Relaxed point defects in La4Nd4O7S4 (Cm)

Each is one defect in a periodic cell, named by the atoms that it adds and removes. Nearby atoms may have rearranged, and its site needn't be the most stable one. Unless it was free, the lattice is the bulk crystal's, which may come from another functional.

One La vacancy (La11Nd12O21S12, charge -3), loosely relaxed in r2SCAN:
56
Lattice="-6.8923 0 6.9649 6.8936 0 6.9639 -6.8929 12.0571 0.0005" pbc="T T T"
La -0.003 0.043 0.025
O -0.734 2.01 0.788
Nd -3.023 6.031 1.06
S -4.903 8.038 2.245
S -4.842 12.016 2.218
O -2.589 2.046 3.439
O -2.354 6.004 3.412
O -2.37 10.077 3.438
La -6.892 10.169 3.374
Nd -2.986 0.045 4.546
Nd -3.101 3.97 4.527
Nd 3.751 0.022 4.577
Nd -3.011 8.028 4.555
O -0.642 8.045 4.601
O -7.613 11.801 4.703
S -4.946 2.001 5.738
S 1.964 6.046 5.713
S -4.932 6.051 5.705
S -4.928 9.994 5.716
S 2.003 2.048 5.8
La 0.003 0.036 6.821
O -2.351 4.009 6.823
O -9.253 8.052 6.817
O -2.403 11.987 6.843
O -2.454 0.039 6.9
La -6.89 3.977 6.929
O 4.449 4.086 6.878
O -2.414 8.037 6.851
La 0.01 8.054 6.887
La -0.018 4.025 6.961
La -6.907 8.041 6.989
O -0.679 1.979 8.038
O -7.548 6.003 8.018
Nd -3.014 6.016 8.034
O -0.649 6.068 8.03
Nd -3.017 10.028 8.029
O -0.648 10.026 8.034
Nd -9.911 10.089 8.038
O -7.546 10.104 8.029
Nd -3.062 2.005 8.065
Nd 3.907 2.023 8.078
S -4.864 4.093 9.197
S 2.031 4.076 9.175
S -4.839 8.032 9.177
S -4.942 12.036 9.209
La -0.013 2.111 10.303
La -0.009 5.949 10.33
La -6.908 6.117 10.319
La -6.902 9.979 10.305
O -2.413 10.013 10.332
O -2.382 1.983 10.401
O -2.364 6.072 10.398
Nd -3.052 4.009 11.54
Nd -3.09 8.061 11.504
O -0.659 4.024 11.562
S -4.933 10.064 12.672

One Nd vacancy (La12Nd11O21S12, charge -3), loosely relaxed in r2SCAN:
56
Lattice="-6.8923 0 6.9649 6.8936 0 6.9639 -6.8929 12.0571 0.0005" pbc="T T T"
O -0.622 2.087 1.082
Nd -3.026 6.026 1.083
S 1.992 0.003 2.153
S -4.958 7.991 2.241
La -6.85 10.119 3.346
La 0.058 1.938 3.354
O -2.368 2.041 3.441
O -2.402 6.001 3.426
Nd -3.019 0.003 4.545
O -0.626 0.001 4.528
Nd -3.107 4.006 4.555
O -0.637 8.011 4.634
Nd -3.047 8.058 4.563
S -4.962 1.997 5.689
S 1.908 2.114 5.742
S -4.954 6.03 5.731
S 1.939 6.021 5.727
S -4.981 9.941 5.734
O -2.389 4.027 6.833
O -9.287 8.033 6.831
O -9.297 12.046 6.808
La -6.82 12.048 6.821
La -6.893 4.034 6.893
O 4.469 4.044 6.891
O -2.427 8.009 6.889
La 0 8.018 6.895
La 6.841 0 6.979
La -0.016 3.994 6.984
La -6.903 8.055 6.955
O 4.588 0 7.262
O -0.642 1.934 7.955
Nd -3.033 1.979 8.023
Nd 3.87 2.004 8.035
Nd -3.025 6.027 8.048
O -0.627 9.962 8.04
Nd -9.922 10.068 8.028
O -7.522 10.098 7.966
Nd -3.023 10.051 8.031
O -7.564 6.023 8.054
O -0.668 6.037 8.061
S 1.93 0.001 9.234
S 2.021 4.038 9.206
S -4.962 4.067 9.206
S -4.881 8.029 9.202
O -2.323 2.359 10.144
O -9.215 9.709 10.156
La -0.083 2.116 10.28
La -0.023 5.95 10.341
La -6.922 6.12 10.335
La -6.973 9.953 10.291
O -2.407 6.054 10.387
O -2.372 10.024 10.395
Nd -3.046 3.997 11.528
Nd -3.092 8.048 11.519
O -0.635 4.051 11.593
S -4.964 10.055 12.654

One Nd vacancy (La12Nd11O21S12, charge -2, atomic moments summing to 0.3 μB), loosely relaxed in r2SCAN:
56
Lattice="-6.8923 0 6.9649 6.8936 0 6.9639 -6.8929 12.0571 0.0005" pbc="T T T"
O -0.617 2.075 1.09
Nd -3.034 6.026 1.075
S 1.958 0 2.146
S -4.95 7.999 2.237
O -2.379 2.038 3.438
La 0.049 1.954 3.37
O -2.408 5.992 3.421
La -6.844 10.099 3.372
O -7.521 12.055 4.525
Nd -3.013 0 4.555
Nd -3.113 4.011 4.555
O -0.632 8.002 4.611
Nd -3.045 8.064 4.56
S -4.986 1.982 5.685
S 1.921 2.103 5.741
S -4.954 6.035 5.727
S 1.941 6.02 5.723
S -4.972 9.951 5.741
O -2.397 4.013 6.826
O -9.294 8.044 6.827
O -9.287 12.055 6.828
La -6.817 12.055 6.822
La -6.894 4.032 6.893
La -0.008 4.001 6.942
O 4.473 4.034 6.889
O -2.418 8.02 6.891
La 0 8.022 6.893
La -6.904 8.054 6.944
La 6.851 -0.001 6.98
O 4.593 -0.001 7.246
Nd -3.022 1.991 8.035
O -0.624 1.966 7.975
Nd 3.874 2.002 8.033
O -7.57 6.029 8.047
Nd -3.03 6.027 8.039
Nd -9.914 10.064 8.035
O -7.515 10.089 7.979
Nd -3.017 10.05 8.035
O -0.673 6.026 8.05
O -0.616 9.981 8.054
S 1.987 4.031 9.2
S -4.951 4.058 9.204
S -4.908 8.031 9.201
S 1.91 0 9.252
O -2.301 2.317 10.168
O -9.193 9.741 10.171
La -0.06 2.114 10.289
La -0.031 5.966 10.336
La -6.925 6.096 10.331
La -6.952 9.946 10.291
O -2.406 6.064 10.384
O -2.381 10.018 10.401
Nd -3.045 3.992 11.523
Nd -3.109 8.045 11.519
O -0.631 4.056 11.576
S -4.986 10.073 12.649

One O vacancy (La12Nd12O20S12, charge +2, atomic moments summing to 0.7 μB), relaxed in r2SCAN:
56
Lattice="-6.8923 0 6.9649 6.8936 0 6.9639 -6.8929 12.0571 0.0005" pbc="T T T"
O -0.64 2.036 1.056
Nd -3.006 6.007 1.084
S -4.834 12.055 2.165
S -4.934 8.022 2.276
La 0.004 1.898 3.325
La -6.888 10.158 3.324
O -2.358 2.071 3.406
O -2.367 5.949 3.442
O -2.382 10.055 3.448
Nd -3.052 -0.001 4.44
Nd 3.756 0.003 4.542
O -0.705 0.001 4.64
Nd -3.168 4.004 4.562
Nd -3.018 8.015 4.58
O -0.638 8.031 4.559
S -4.914 1.969 5.718
S 1.93 2.05 5.705
S 1.927 5.997 5.716
S -4.963 6.058 5.721
S -4.964 10.006 5.701
O -2.376 4.044 6.812
O -9.265 8.01 6.812
O -2.379 12.054 6.809
La -6.878 4.028 6.88
O 4.485 4.033 6.88
O -2.408 8.027 6.881
La 0.016 8.028 6.877
La -6.785 12.055 6.881
La 6.888 0 6.959
La -0.002 4 6.962
La -6.892 8.056 6.955
O -0.709 1.953 8.008
Nd 3.89 2.015 8.016
Nd -3.009 6.049 8.047
O -0.638 6.01 8.05
O -7.528 6.051 8.05
Nd -3.001 10.041 8.018
O -0.64 10.021 8.024
O -7.604 10.103 8.01
Nd -3.062 2.112 8.106
Nd -9.956 9.941 8.106
S 1.969 0 9.197
S -4.937 4.036 9.243
S 1.979 4.003 9.179
S -4.919 8.051 9.182
La -0.026 2.062 10.325
La 0.011 5.955 10.321
La -6.878 6.1 10.326
La -6.92 10.002 10.327
O -2.391 2.001 10.407
O -2.361 6.107 10.409
O -2.366 9.984 10.37
Nd -3.018 4.043 11.544
O -0.638 4.024 11.524
Nd -3.165 8.054 11.528
S -4.909 10.088 12.691

One O vacancy (La12Nd12O20S12, charge -2, atomic moments summing to 0.8 μB), relaxed in r2SCAN:
56
Lattice="-6.8923 0 6.9649 6.8936 0 6.9639 -6.8929 12.0571 0.0005" pbc="T T T"
O -0.64 2.098 1.103
Nd -3.024 6.038 1.077
S 2.011 0.005 2.207
S -4.924 8.044 2.241
La -0.002 1.903 3.344
La -6.904 10.158 3.341
O -2.389 6.019 3.415
O -2.376 2.087 3.487
Nd -3.006 0.002 4.518
Nd 3.822 0.002 4.494
O -0.651 8.002 4.538
O -0.637 0.001 4.627
Nd -3.103 4.047 4.56
Nd -3.021 8.087 4.57
S -4.947 1.995 5.697
S 1.965 2.013 5.73
S 1.948 6.001 5.713
S -4.945 6.058 5.714
S -4.927 10.042 5.729
O -2.372 4.026 6.835
O -9.274 8.039 6.839
O -2.419 -0.001 6.856
La 0.026 0.001 6.896
La -6.913 3.994 6.853
O 4.463 4.079 6.876
La -6.885 8.043 6.949
O -2.428 7.985 6.87
La -0.022 8.068 6.852
La 6.883 0.005 6.97
La 0.009 4.016 6.957
Nd -3.027 1.992 8.01
O -0.654 2.001 8.011
O -7.55 6.021 8.03
Nd -3.022 6.023 8.041
O -0.654 6.049 8.027
Nd -9.917 10.064 8.01
O -7.541 10.05 8.015
Nd 3.89 2.066 8.091
Nd -3.008 9.994 8.088
O -0.645 9.96 8.068
S 1.968 0.004 9.215
S -4.921 4.018 9.202
S 2.009 4.042 9.189
S -4.889 8.02 9.196
O -2.398 2.014 10.291
La -0.023 2.078 10.326
La -0.015 5.979 10.311
La -6.903 6.084 10.305
O -9.29 10.045 10.294
La -6.908 9.99 10.333
O -2.39 6.041 10.374
O -2.378 9.98 10.445
Nd -3.023 3.977 11.538
O -0.654 4.064 11.51
Nd -3.103 8.014 11.524
S -4.946 10.069 12.664

One O vacancy (La12Nd12O20S12, charge -4), loosely relaxed in r2SCAN:
56
Lattice="-6.8923 0 6.9649 6.8936 0 6.9639 -6.8929 12.0571 0.0005" pbc="T T T"
Nd -3.02 6.045 1.083
O -0.622 2.181 1.163
S 2.007 0.004 2.197
S -4.917 8.056 2.24
La -0.002 1.889 3.357
O -2.388 6.019 3.412
La -6.911 10.168 3.355
O -2.379 2.103 3.513
Nd -3.001 0.006 4.497
Nd 3.858 0.004 4.529
O -0.647 7.989 4.503
Nd -3.104 4.046 4.559
Nd -3.008 8.13 4.582
O -0.637 0.002 4.662
S -4.958 1.977 5.708
S 1.97 1.998 5.742
S 1.951 5.992 5.712
S -4.946 6.067 5.71
S -4.92 10.061 5.737
La -6.929 3.977 6.836
O -2.371 4.026 6.837
O -9.28 8.038 6.844
La -0.035 8.088 6.832
O -2.427 0 6.86
La 0.023 -0.001 6.897
La 6.807 0.002 6.936
O 4.452 4.116 6.886
O -2.439 7.949 6.879
La -6.885 8.054 6.944
La 0.006 4.008 6.97
Nd -3.027 1.993 7.995
O -0.652 1.995 8.008
O -7.547 6.032 8.034
Nd -3.018 6.012 8.042
O -0.651 6.046 8.017
Nd -9.923 10.066 7.991
O -7.54 10.051 8.007
Nd 3.914 2.047 8.072
O -0.639 9.87 8.126
Nd -2.99 10.013 8.067
S 1.957 0.002 9.218
S -4.918 4.006 9.201
S 2.022 4.03 9.184
S -4.88 8.032 9.19
O -2.392 2.016 10.243
O -9.291 10.036 10.241
La -0.021 5.971 10.297
La -6.901 6.089 10.296
La -0.031 2.069 10.351
O -2.395 6.04 10.361
La -6.92 10 10.354
O -2.384 9.965 10.466
O -0.646 4.088 11.48
Nd -3.088 8.015 11.526
Nd -3.007 3.938 11.552
S -4.954 10.083 12.666

One O vacancy (La12Nd12O20S12, charge +1, atomic moments summing to 0.3 μB), relaxed in r2SCAN:
56
Lattice="-6.8923 0 6.9649 6.8936 0 6.9639 -6.8929 12.0571 0.0005" pbc="T T T"
O -0.636 2.026 1.063
Nd -3.022 5.996 1.078
S 2.071 0.004 2.17
S -4.934 8.026 2.278
La -0.008 1.923 3.349
La -6.906 10.148 3.349
O -2.379 2.044 3.386
O -2.373 5.983 3.429
O -2.382 10.055 3.449
Nd -3.067 0.001 4.427
Nd 3.772 0 4.546
Nd -3.131 4.01 4.556
Nd -3.022 8.017 4.581
O -0.638 8.043 4.579
O -0.718 0.009 4.651
S -4.898 1.953 5.724
S 1.944 2.036 5.707
S 1.941 5.998 5.721
S -4.953 6.057 5.727
S -4.947 10.019 5.707
O 4.529 0 6.816
O -2.381 4.048 6.839
O -9.274 8.008 6.846
La -6.873 4.018 6.874
O 4.482 4.014 6.87
O -2.408 8.031 6.875
La 0.021 8.028 6.88
La -6.784 12.054 6.875
La -0.018 4.006 6.957
La -6.918 8.048 6.971
O -0.727 1.926 7.996
Nd 3.886 2.018 8.011
O -7.546 6.002 8.026
O -0.643 6.029 8.045
Nd -3.008 10.032 8.013
O -0.64 10.022 8.025
O -7.62 10.129 8.006
Nd -3.074 2.13 8.11
Nd -3.017 6.057 8.051
Nd -9.962 9.924 8.117
S 1.965 0 9.191
S -4.932 4.035 9.239
S 2 4.005 9.177
S -4.879 8.061 9.178
La -0.022 2.076 10.305
La 0.008 5.963 10.328
La -6.9 6.11 10.314
La -6.908 9.98 10.313
O -2.382 2.008 10.401
O -2.372 6.079 10.403
O -2.375 10.025 10.351
Nd -3.022 4.042 11.543
O -0.637 4.014 11.529
Nd -3.13 8.047 11.52
S -4.899 10.098 12.695
La -6.887 12.053 13.923

One O vacancy (La12Nd12O20S12, charge -1, atomic moments summing to 0.4 μB), loosely relaxed in r2SCAN:
56
Lattice="-6.8923 0 6.9649 6.8936 0 6.9639 -6.8929 12.0571 0.0005" pbc="T T T"
La -6.896 12.055 0.01
O -0.657 2.052 1.059
Nd -3.023 6.039 1.08
S 2.014 0.007 2.195
S -4.924 8.046 2.243
La 0.002 1.912 3.341
La -6.899 10.158 3.337
O -2.386 6.016 3.423
O -2.365 2.087 3.466
Nd -3.013 0.001 4.525
O -0.651 8.02 4.543
Nd -3.115 12.052 4.463
O -0.64 0.009 4.603
Nd -3.109 4.046 4.565
Nd -3.021 8.081 4.569
S -4.949 1.989 5.7
S 1.965 2.006 5.73
S 1.945 6 5.714
S -4.95 6.061 5.718
S -4.921 10.055 5.734
O -2.37 4.025 6.832
O -9.268 8.037 6.834
O -2.419 0.002 6.853
La 0.021 0.002 6.883
La -6.903 4.008 6.866
O 4.47 4.068 6.874
O -2.427 7.985 6.875
La -0.019 8.061 6.859
La 0.008 4.017 6.961
La -6.881 8.046 6.959
Nd -3.027 1.995 8.005
O -0.655 1.996 8.014
O -7.547 6.018 8.035
Nd -3.019 6.02 8.045
O -0.652 6.046 8.039
Nd -9.914 10.057 8.005
O -7.539 10.053 8.022
Nd 3.87 2.095 8.104
Nd -3.023 9.976 8.091
O -0.651 9.98 8.053
S 1.975 0.004 9.198
S -4.923 4.013 9.208
S 2.011 4.043 9.191
S -4.882 8.03 9.195
O -2.385 1.995 10.317
La -0.016 2.087 10.314
La -0.005 5.971 10.315
La -6.901 6.093 10.31
La -6.906 9.993 10.334
O -9.288 10.066 10.302
O -2.384 6.044 10.389
O -2.372 9.983 10.438
Nd -3.024 3.985 11.537
O -0.653 4.035 11.529
Nd -3.111 8.017 11.53
S -4.949 10.073 12.664

One O vacancy (La12Nd12O20S12, charge -3, atomic moments summing to 0.4 μB), loosely relaxed in r2SCAN:
56
Lattice="-6.8923 0 6.9649 6.8936 0 6.9639 -6.8929 12.0571 0.0005" pbc="T T T"
O -0.623 2.148 1.105
Nd -3.024 6.03 1.073
S 2.015 0.007 2.201
S -4.925 8.048 2.237
La -0.008 1.892 3.344
La -6.919 10.172 3.349
O -2.396 6.021 3.411
O -2.38 2.109 3.495
Nd -2.991 0.004 4.5
Nd 3.851 -0.001 4.491
O -0.654 8.009 4.527
Nd -3.1 4.045 4.563
Nd -3.022 8.089 4.572
O -0.629 -0.001 4.664
S -4.954 1.982 5.71
S 1.972 1.998 5.733
S 1.952 5.998 5.711
S -4.944 6.063 5.709
S -4.915 10.063 5.734
La -6.921 4.006 6.839
O -2.369 4.029 6.834
La -0.027 8.068 6.844
O -2.422 0 6.858
La 0.024 0 6.904
O 4.457 4.078 6.869
O -9.282 8.046 6.85
La -6.888 8.047 6.933
O -2.436 7.985 6.864
La 6.844 0 6.971
La 0.007 4.011 6.969
Nd -3.019 1.996 8.006
O -0.647 2.011 8.011
O -7.552 6.028 8.04
Nd -3.02 6.026 8.035
O -0.654 6.051 8.024
O -7.537 10.039 8.016
Nd -9.912 10.065 8.006
Nd 3.911 2.034 8.095
O -0.636 9.909 8.072
Nd -2.999 10.027 8.084
S 1.967 0 9.219
S -4.926 4.014 9.193
S 2.013 4.02 9.185
S -4.884 8.041 9.193
O -2.405 2.039 10.29
La -0.024 2.049 10.338
La -0.026 5.965 10.312
La -6.905 6.099 10.298
O -9.3 10.02 10.291
La -6.916 10.014 10.342
O -2.408 6.029 10.354
O -2.382 9.963 10.468
Nd -3.021 3.973 11.535
O -0.656 4.053 11.491
Nd -3.08 8.007 11.531
S -4.95 10.08 12.672

One O vacancy (La12Nd12O20S12, charge +3, atomic moments summing to 1 μB), loosely relaxed in r2SCAN:
56
Lattice="-6.8923 0 6.9649 6.8936 0 6.9639 -6.8929 12.0571 0.0005" pbc="T T T"
O -0.63 1.99 1.079
Nd -3.009 6.009 1.081
S 1.986 0 2.193
S -4.934 8.03 2.277
La 0.009 1.936 3.353
O -2.366 2.075 3.408
O -2.37 5.943 3.445
La -6.887 10.119 3.35
O -2.368 10.1 3.455
Nd -3.043 0 4.458
O -0.629 8.043 4.534
O -0.69 -0.001 4.606
Nd 3.72 0 4.555
Nd -3.178 4.011 4.566
Nd -3.013 8.022 4.575
S -4.938 1.962 5.713
S 1.926 2.04 5.704
S 1.926 5.997 5.716
S -4.967 6.058 5.718
S -4.967 10.014 5.701
O -2.382 4.038 6.807
O -9.276 8.018 6.806
O -2.366 12.056 6.779
La -6.858 0.001 6.942
La -6.879 4.018 6.881
O 4.492 4.018 6.886
La -6.893 8.042 6.944
O -2.4 8.04 6.883
La 0.015 8.039 6.879
La -6.816 12.055 6.88
La -0.004 4.013 6.95
O -0.691 1.981 8.025
Nd 3.894 2.013 8.018
Nd -3.01 6.044 8.044
O -0.64 6.012 8.047
O -7.531 6.051 8.049
Nd -2.998 10.043 8.015
O -7.58 10.071 8.027
O -0.632 10.068 8.041
Nd -3.043 2.103 8.104
Nd -9.935 9.952 8.103
S 1.96 0.001 9.203
S -4.937 4.027 9.246
S 1.961 4.004 9.175
S -4.939 8.051 9.177
La 0.003 2.071 10.315
La 0.01 5.964 10.32
La -6.879 6.091 10.322
La -6.885 9.992 10.318
O -2.371 1.955 10.418
O -2.368 6.111 10.407
O -2.371 9.979 10.37
Nd -3.014 4.035 11.54
O -0.634 4.015 11.506
Nd -3.174 8.048 11.531
S -4.934 10.097 12.681

One S vacancy (La12Nd12O21S11, charge +1, atomic moments summing to 0.3 μB), relaxed in r2SCAN:
56
Lattice="-6.8923 0 6.9649 6.8936 0 6.9639 -6.8929 12.0571 0.0005" pbc="T T T"
O -0.646 2.011 1.074
Nd -3.022 6.012 1.068
S -4.923 8.062 2.245
La -0.018 1.946 3.364
O -2.385 2.028 3.422
O -2.38 6 3.416
La -6.902 10.121 3.362
Nd -3.112 4.013 4.548
O -0.652 0.001 4.589
Nd 3.816 0 4.589
Nd -3.033 8.043 4.555
O -0.654 8.054 4.55
Nd -9.924 12.055 4.575
S -4.948 1.97 5.733
S 1.947 2.015 5.696
S -4.948 6.045 5.707
S 1.949 6.011 5.704
S -4.945 10.033 5.7
O -2.371 4.007 6.837
O -9.258 8.047 6.836
O -2.386 12.053 6.843
La -6.893 4.004 6.873
La 0.012 4.021 6.941
O 4.469 4.009 6.86
O -2.421 8.036 6.865
La 0 8.039 6.872
O -9.345 12.052 6.923
La -6.886 12.053 6.882
La -6.886 8.028 6.96
La -0.009 12.053 6.959
Nd -2.993 2.034 8.012
O -0.644 2.005 8.025
Nd 3.874 2.016 8.037
O -7.549 6 8.021
Nd -3.02 6.037 8.037
O -0.649 6.036 8.031
Nd -9.882 10.018 8.018
O -7.532 10.047 8.035
Nd -3.018 10.031 8.041
O -0.646 10.035 8.038
S 1.964 0 9.221
S -4.919 3.993 9.209
S 2.012 4.022 9.18
S -4.876 8.038 9.189
La -0.003 2.078 10.316
La 0.002 5.96 10.314
La -6.906 6.091 10.307
La -6.887 9.985 10.323
O -2.403 1.928 10.357
O -2.372 6.064 10.39
O -2.381 10.025 10.388
O -9.293 10.129 10.362
Nd -3.035 4.013 11.52
O -0.656 4.002 11.513
Nd -3.12 8.042 11.513
S -4.947 10.078 12.702

One interstitial La atom (La13Nd12O21S12, charge +3), relaxed in r2SCAN:
58
Lattice="-6.8923 0 6.9649 6.8936 0 6.9639 -6.8929 12.0571 0.0005" pbc="T T T"
O -0.658 2.003 1.088
Nd -3.152 6.005 1.447
S -4.919 12.036 2.215
S -4.936 8.047 2.284
La -0.03 1.935 3.375
O -2.397 2.073 3.429
La -6.916 10.124 3.354
O -2.395 10.053 3.433
O -2.395 5.985 3.57
Nd -3.044 0.068 4.542
O -0.656 0.009 4.551
Nd -3.149 3.979 4.626
O -0.643 8.042 4.583
Nd -3.036 8.059 4.632
Nd -3.165 11.963 4.553
La -8.828 6.084 5.638
S -4.981 1.974 5.705
S 1.934 1.969 5.73
S -5.067 6.048 5.719
S 2.034 6.023 5.694
S -4.975 10.017 5.717
O 4.515 0.007 6.792
O -2.391 4.011 6.844
O -9.273 8.046 6.822
La -0.015 0.003 6.872
La -6.805 3.903 6.94
La -0.027 3.993 6.928
O -2.427 8.045 6.888
La 0.006 8.058 6.866
O -9.332 12.043 6.853
La -6.802 8.151 7.05
La -0.01 12.043 6.951
Nd -3.031 1.949 7.981
O -0.669 1.991 8.008
Nd 3.872 2.016 8.031
O -7.628 6.022 8.042
Nd -3.012 6.042 8.033
O -0.635 6.04 7.977
O -0.649 10.043 8.035
Nd -9.929 10.058 8.032
Nd -3.019 10.092 7.996
O -7.56 10.094 8.052
S 1.954 0.023 9.196
S -4.926 4.006 9.19
S 2.018 3.965 9.184
S -4.89 8.06 9.167
La 0.104 5.909 10.16
O -2.39 1.832 10.329
La -0.018 2.063 10.295
La -6.894 6.108 10.342
La -6.93 9.998 10.328
O -2.4 10.149 10.315
O -2.377 6.078 10.358
Nd -3.217 3.65 11.373
Nd -3.32 8.371 11.385
O -0.757 4.022 11.533
S -4.981 10.142 12.684
O -2.406 4.061 13.813

One interstitial La atom (La13Nd12O21S12, charge +1, atomic moments summing to 1.4 μB), loosely relaxed in r2SCAN:
58
Lattice="-6.8923 0 6.9649 6.8936 0 6.9639 -6.8929 12.0571 0.0005" pbc="T T T"
La -6.801 11.893 0.129
O -0.697 2.032 1.134
Nd -3.011 6.02 1.078
S -4.873 12.034 2.228
S -4.923 8.028 2.256
La -0.009 1.942 3.373
O -2.386 9.986 3.384
La -6.919 10.089 3.399
O -2.381 5.988 3.454
O -2.395 2.049 3.564
Nd -3.263 11.842 4.479
Nd -3.13 4.05 4.608
Nd -3.028 8.002 4.567
O -0.645 8.044 4.58
Nd -9.93 12.044 4.615
O -7.534 12.052 4.591
S -5.073 1.984 5.726
S 2.059 2.025 5.729
S -4.955 6.083 5.724
S 1.945 6.051 5.739
S -4.963 9.972 5.739
O -2.393 4.029 6.84
O -9.268 8.049 6.836
La -0.014 4.041 6.923
O 4.497 4.04 6.884
O -2.427 8.026 6.872
La 0 8.009 6.893
O -9.324 12.048 6.882
La -6.882 12.039 6.86
O -2.35 11.974 6.861
La -6.786 4.177 6.975
La -6.9 8.071 6.972
O -0.64 1.996 7.922
O -0.658 6.027 8.023
Nd -3.021 6.064 8.023
Nd -9.908 10.027 8.028
Nd -3.025 10.033 8.048
Nd -3.014 1.999 8.054
O -7.542 6.08 8.088
O -0.661 9.93 8.103
O -7.539 10.074 8.053
Nd 3.754 2.037 8.289
S -4.927 4.038 9.22
S 2.028 4.092 9.189
S -4.897 8.057 9.201
S -4.93 12.03 9.235
La 0.103 2.127 10.128
O -2.356 1.971 10.312
La -0.016 5.97 10.33
O -2.384 6.172 10.347
La -6.901 9.996 10.344
La -6.902 6.12 10.364
O -2.393 10.039 10.423
Nd -3.153 4.241 11.443
O -0.691 4.062 11.533
Nd -3.123 8.089 11.537
La -1.551 1.947 12.653
S -4.957 10.051 12.697

One interstitial La atom (La13Nd12O21S12, charge +2, atomic moments summing to 1 μB), loosely relaxed in r2SCAN:
58
Lattice="-6.8923 0 6.9649 6.8936 0 6.9639 -6.8929 12.0571 0.0005" pbc="T T T"
La -6.897 12.026 0.033
O -0.665 1.949 1.115
Nd -3.166 6.01 1.305
S -4.941 12.04 2.228
S -4.942 8.075 2.262
La -0.031 1.928 3.391
O -2.405 2.06 3.435
La -6.925 10.103 3.372
O -2.415 5.991 3.537
O -2.382 10.091 3.471
Nd -3.045 0.038 4.549
Nd -3.159 4.003 4.596
Nd -3.049 8.048 4.604
O -0.65 8.047 4.561
Nd -3.195 12.003 4.555
O -7.561 12.054 4.569
S -4.993 1.939 5.707
S 1.918 1.987 5.724
S 2.047 6.006 5.705
La -8.49 6.098 5.662
S -5.097 6.06 5.708
S -4.984 10.039 5.719
O -2.42 3.996 6.825
La -0.005 8.048 6.845
O -2.373 12.046 6.782
O -2.444 0.007 6.864
La -0.023 0.029 6.885
La -0.038 4.008 6.89
O 4.491 3.981 6.865
O -9.271 8.117 6.852
O -2.444 8.055 6.871
La -6.806 3.869 6.959
La -6.819 8.188 7.07
O -0.655 6.037 7.908
Nd -3.033 1.967 8.019
O -0.671 2.026 8.025
Nd 3.861 2.016 8.019
Nd -3.036 6.034 8.035
O -0.664 10.033 8.041
Nd -9.93 10.06 8.045
Nd -3.034 10.069 8.011
O -7.622 6.003 8.071
O -7.558 10.144 8.104
S 1.938 0.014 9.219
S -4.941 3.99 9.199
S 1.991 3.954 9.158
S -4.91 8.065 9.163
La 0.096 5.935 10.106
La -0.005 2.1 10.299
La -6.927 6.091 10.311
O -2.372 6.076 10.297
La -6.903 9.984 10.337
O -2.409 10.106 10.332
O -2.379 1.832 10.357
Nd -3.171 3.786 11.423
Nd -3.303 8.253 11.422
O -0.709 3.988 11.487
S -4.998 10.141 12.696

One interstitial Nd atom (La12Nd13O21S12, charge +3), relaxed in r2SCAN:
58
Lattice="-6.8923 0 6.9649 6.8936 0 6.9639 -6.8929 12.0571 0.0005" pbc="T T T"
O -0.654 2.001 1.092
Nd -3.149 6.004 1.429
S -4.917 12.034 2.218
S -4.935 8.051 2.281
La -0.033 1.933 3.376
O -2.397 2.07 3.433
La -6.911 10.132 3.354
O -2.391 10.05 3.435
O -2.384 5.985 3.551
Nd -3.045 0.066 4.544
O -0.656 0.007 4.557
Nd -3.146 3.984 4.628
O -0.638 8.032 4.58
Nd -3.033 8.052 4.631
Nd -3.166 11.954 4.555
Nd -8.857 6.049 5.622
S -4.983 1.98 5.706
S 1.929 1.954 5.74
S -5.032 6.042 5.721
S 2.057 6.02 5.684
S -4.975 10.013 5.716
O 4.519 0.004 6.79
O -2.385 4.005 6.847
O -9.282 8.035 6.805
La -0.019 -0.001 6.88
La -6.814 3.912 6.939
La -0.026 3.992 6.933
O 4.481 4.051 6.868
O -2.421 8.052 6.889
La 0.009 8.062 6.863
O -9.335 12.044 6.855
La -6.817 8.139 7.037
La -0.007 12.046 6.955
Nd -3.03 1.951 7.985
O -0.669 1.99 8.018
Nd 3.874 2.015 8.038
O -7.627 6.021 8
O -0.628 6.043 7.965
Nd -3.006 6.05 8.036
Nd -9.931 10.048 8.026
O -0.646 10.044 8.037
O -7.569 10.092 8.05
Nd -3.018 10.092 7.998
S 1.95 0.024 9.201
S -4.919 4.01 9.197
S 2.016 3.966 9.188
S -4.897 8.058 9.164
La 0.108 5.921 10.163
O -2.384 1.832 10.343
La -0.022 2.074 10.301
La -6.894 6.105 10.332
La -6.928 9.993 10.32
O -2.392 10.143 10.318
O -2.353 6.148 10.358
Nd -3.243 3.635 11.396
Nd -3.322 8.367 11.387
O -0.775 4.065 11.544
S -4.985 10.145 12.684

One interstitial Nd atom (La12Nd13O21S12, charge +1, atomic moments summing to 1.5 μB), loosely relaxed in r2SCAN:
58
Lattice="-6.8923 0 6.9649 6.8936 0 6.9639 -6.8929 12.0571 0.0005" pbc="T T T"
La -6.809 11.897 0.13
O -0.699 2.033 1.115
Nd -3.011 6.02 1.079
S -4.872 12.038 2.229
S -4.924 8.026 2.258
La -0.012 1.939 3.365
O -2.385 9.995 3.391
La -6.919 10.091 3.397
O -2.382 5.988 3.457
O -2.396 2.049 3.554
Nd -3.257 11.857 4.484
Nd -3.134 4.047 4.607
Nd -3.03 8.004 4.569
O -0.646 8.046 4.581
Nd -9.933 12.046 4.612
O -7.536 12.056 4.59
S -5.082 1.984 5.727
S 2.071 2.027 5.728
S 1.947 6.046 5.737
S -4.956 6.083 5.725
S -4.962 9.975 5.738
O -2.394 4.029 6.841
O -9.269 8.051 6.837
La -0.015 4.039 6.929
O 4.499 4.036 6.881
O -2.429 8.026 6.872
La -0.001 8.007 6.895
O -9.328 12.048 6.881
La -6.884 12.039 6.86
O -2.343 11.984 6.851
La -6.79 4.175 6.974
La -6.901 8.072 6.972
O -0.645 1.992 7.919
O -0.658 6.026 8.026
Nd -3.021 6.061 8.025
Nd -9.911 10.029 8.031
Nd -3.026 10.036 8.045
Nd -3.017 1.998 8.058
O -7.545 6.081 8.09
O -0.665 9.928 8.102
O -7.54 10.075 8.054
Nd 3.76 2.036 8.274
S -4.928 4.037 9.224
S 2.031 4.089 9.188
S -4.895 8.058 9.202
S -4.93 12.034 9.232
La 0.094 2.129 10.131
O -2.35 1.973 10.325
La -0.015 5.963 10.333
La -6.9 9.997 10.345
La -6.904 6.119 10.365
O -2.382 6.161 10.353
O -2.393 10.041 10.422
Nd -3.143 4.225 11.448
O -0.689 4.047 11.545
Nd -3.121 8.086 11.537
Nd -1.543 1.957 12.659
S -4.958 10.051 12.698
